Relaxed structures from a DFT study of HNMe2 adsorbed on TiN(111), with a full layer of O in the places of the next N, and H on one O in three

They can include metastable forms and reference structures, such as a clean host or a free molecule. Learned potentials proposed many of the starting structures, and made any amorphous part.

A slab (C2H11N37O24Ti48), relaxed in rev-vdW-DF2 with the first 48 atoms held:
122
Lattice="10.362 0 0 -5.181 8.9737 0 0 0 31.0434" pbc="T T F"
O 1.727 0 5.007
O 6.908 0 5.007
O -0.863 1.496 5.007
O 4.317 1.496 5.007
O 1.727 2.991 5.007
O 6.908 2.991 5.007
O -0.863 4.487 5.007
O 4.317 4.487 5.007
O -3.454 5.982 5.007
O 1.727 5.982 5.007
O -0.863 7.479 5.007
O 4.317 7.479 5.007
Ti 3.454 0 5.958
Ti 8.635 0 5.958
Ti 0.863 1.496 5.958
Ti 6.045 1.496 5.958
Ti -1.727 2.991 5.958
Ti 3.454 2.991 5.958
Ti 0.863 4.487 5.958
Ti 6.045 4.487 5.958
Ti -1.727 5.982 5.958
Ti 3.454 5.982 5.958
Ti -4.317 7.479 5.958
Ti 0.863 7.479 5.958
N 0 0 7.18
N 5.181 0 7.18
N 2.591 1.496 7.18
N 7.772 1.496 7.18
N 0 2.991 7.18
N 5.181 2.991 7.18
N -2.591 4.487 7.18
N 2.591 4.487 7.18
N 0 5.982 7.18
N 5.181 5.982 7.18
N -2.591 7.479 7.18
N 2.591 7.479 7.18
Ti 1.727 0 8.401
Ti 6.908 0 8.401
Ti -0.863 1.496 8.401
Ti 4.317 1.496 8.401
Ti 1.727 2.991 8.401
Ti 6.908 2.991 8.401
Ti -0.863 4.487 8.401
Ti 4.317 4.487 8.401
Ti -3.454 5.982 8.401
Ti 1.727 5.982 8.401
Ti -0.863 7.479 8.401
Ti 4.317 7.479 8.401
N 0.863 1.497 9.629
N 6.043 1.501 9.63
N -1.721 2.992 9.63
N 3.459 2.992 9.631
N 0.863 4.481 9.629
N 6.044 4.487 9.626
N -1.727 5.984 9.626
N 3.45 5.987 9.629
N -4.316 7.478 9.627
N 0.866 7.479 9.63
N -1.727 8.973 9.624
N 3.45 8.971 9.628
Ti 5.17 5.98 10.848
Ti 5.182 0.005 10.851
Ti 2.592 1.497 10.855
Ti 7.771 1.498 10.861
Ti 0.007 2.987 10.87
Ti 5.188 3.005 10.873
Ti 2.594 4.488 10.861
Ti 7.774 4.481 10.851
Ti 0.001 5.976 10.85
Ti -2.588 7.48 10.867
Ti 2.588 7.48 10.874
Ti 5.175 8.971 10.852
N 1.74 0 12.069
N -0.858 1.508 12.086
N 4.316 1.492 12.09
N 1.712 2.994 12.086
N 6.895 2.988 12.085
N -0.862 4.485 12.09
N 4.322 4.474 12.086
N -3.448 5.983 12.065
N 1.735 5.992 12.085
N -0.873 7.482 12.075
N 4.309 7.478 12.087
N 1.738 8.963 12.086
Ti 6.027 7.496 13.239
Ti 3.46 0.009 13.327
Ti 8.683 0.074 13.275
Ti 0.904 1.425 13.264
Ti 6.081 1.42 13.263
Ti 3.372 2.984 13.263
Ti 8.55 3.006 13.267
Ti 6.085 4.549 13.252
Ti 0.906 4.564 13.273
Ti 3.502 5.915 13.265
Ti -1.706 5.972 13.294
Ti 0.783 7.479 13.259
O 2.589 1.489 14.309
O 7.771 1.495 14.305
O -2.598 4.501 14.32
O 2.591 4.484 14.306
O -0.003 5.979 14.307
O 5.19 5.982 14.347
O -2.589 7.472 14.322
O -0.002 8.972 14.304
O 5.185 8.964 14.315
O 0 2.991 14.409
O 5.179 2.984 14.409
O 2.588 7.476 14.41
H 5.155 2.932 15.379
H 0.018 2.989 15.38
H 2.53 7.474 15.38
H -3.073 7.062 15.757
H 5.888 6.247 15.854
N -3.745 6.666 16.508
H -2.693 4.863 16.621
H -4.784 8.484 16.55
C -3.08 5.622 17.313
C -4.336 7.786 17.271
H -3.546 8.293 17.841
H -2.253 6.071 17.879
H 6.56 5.175 18.011
H 5.262 7.403 17.962

A slab (C2H11N37O24Ti48), relaxed in vdW-DF2 with the first 48 atoms held:
122
Lattice="10.6041 0 0 -5.3021 9.1834 0 0 0 31.7688" pbc="T T F"
O 1.768 0 5.124
O 7.069 0 5.124
O -0.883 1.531 5.124
O 4.418 1.531 5.124
O 1.768 3.061 5.124
O 7.069 3.061 5.124
O -0.883 4.592 5.124
O 4.418 4.592 5.124
O -3.535 6.122 5.124
O 1.768 6.122 5.124
O -0.883 7.653 5.124
O 4.418 7.653 5.124
Ti 3.534 0 6.098
Ti 8.837 0 6.098
Ti 0.883 1.531 6.098
Ti 6.186 1.531 6.098
Ti -1.768 3.061 6.098
Ti 3.534 3.061 6.098
Ti 0.883 4.592 6.098
Ti 6.186 4.592 6.098
Ti -1.768 6.122 6.098
Ti 3.534 6.122 6.098
Ti -4.418 7.653 6.098
Ti 0.883 7.653 6.098
N 0 0 7.348
N 5.302 0 7.348
N 2.651 1.531 7.348
N 7.953 1.531 7.348
N 0 3.061 7.348
N 5.302 3.061 7.348
N -2.651 4.592 7.348
N 2.651 4.592 7.348
N 0 6.122 7.348
N 5.302 6.122 7.348
N -2.651 7.653 7.348
N 2.651 7.653 7.348
Ti 1.768 0 8.597
Ti 7.069 0 8.597
Ti -0.883 1.531 8.597
Ti 4.418 1.531 8.597
Ti 1.768 3.061 8.597
Ti 7.069 3.061 8.597
Ti -0.883 4.592 8.597
Ti 4.418 4.592 8.597
Ti -3.535 6.122 8.597
Ti 1.768 6.122 8.597
Ti -0.883 7.653 8.597
Ti 4.418 7.653 8.597
N 6.186 4.592 9.849
N -1.767 6.125 9.849
N -4.416 7.653 9.849
N -1.768 9.181 9.847
N 0.884 1.532 9.853
N 6.184 1.537 9.854
N -1.76 3.062 9.855
N 3.54 3.061 9.855
N 0.883 4.585 9.853
N 3.53 6.128 9.852
N 0.885 7.654 9.854
N 3.529 9.18 9.852
Ti 5.301 0.009 11.097
Ti 2.655 1.53 11.102
Ti 7.952 1.532 11.108
Ti 0.011 3.052 11.129
Ti 5.315 3.083 11.13
Ti -2.647 4.586 11.097
Ti 2.654 4.593 11.108
Ti -0.001 6.111 11.094
Ti 5.289 6.12 11.09
Ti -2.646 7.655 11.128
Ti 2.645 7.657 11.135
Ti 5.294 9.178 11.095
N 1.779 0.003 12.349
N -3.531 6.12 12.344
N -0.879 1.542 12.369
N 4.417 1.526 12.371
N 1.753 3.064 12.369
N 7.057 3.058 12.367
N -0.884 4.592 12.372
N 4.422 4.58 12.368
N 1.775 6.13 12.367
N -0.889 7.657 12.355
N 4.41 7.652 12.368
N 1.778 9.174 12.368
Ti 6.163 7.673 13.541
Ti 8.896 0.089 13.591
Ti 0.929 1.448 13.574
Ti 6.226 1.442 13.575
Ti 3.44 3.05 13.572
Ti 8.737 3.083 13.579
Ti 0.934 4.684 13.588
Ti 6.232 4.667 13.56
Ti 3.598 6.044 13.579
Ti -1.743 6.112 13.613
Ti 0.792 7.655 13.565
Ti 3.539 0.005 13.659
O 5.296 0 14.617
O 2.652 1.52 14.622
O 7.952 1.531 14.615
O -2.657 4.611 14.636
O 2.652 4.589 14.614
O -0.006 6.118 14.619
O -2.647 7.648 14.627
O 5.307 9.171 14.629
O 0.001 3.062 14.722
O 5.301 3.055 14.722
O 5.313 6.124 14.658
O 2.648 7.652 14.723
H 5.279 3.01 15.689
H 0.014 3.059 15.691
H 2.594 7.649 15.691
H 6.037 6.418 16.248
H -3.165 7.224 16.154
N -3.836 6.836 16.877
H -4.872 8.666 16.937
H -2.786 5.02 16.991
C -3.163 5.769 17.687
C -4.429 7.976 17.654
H -2.341 6.214 18.245
H -3.636 8.47 18.215
H 5.419 7.59 18.337
H 6.719 5.33 18.375
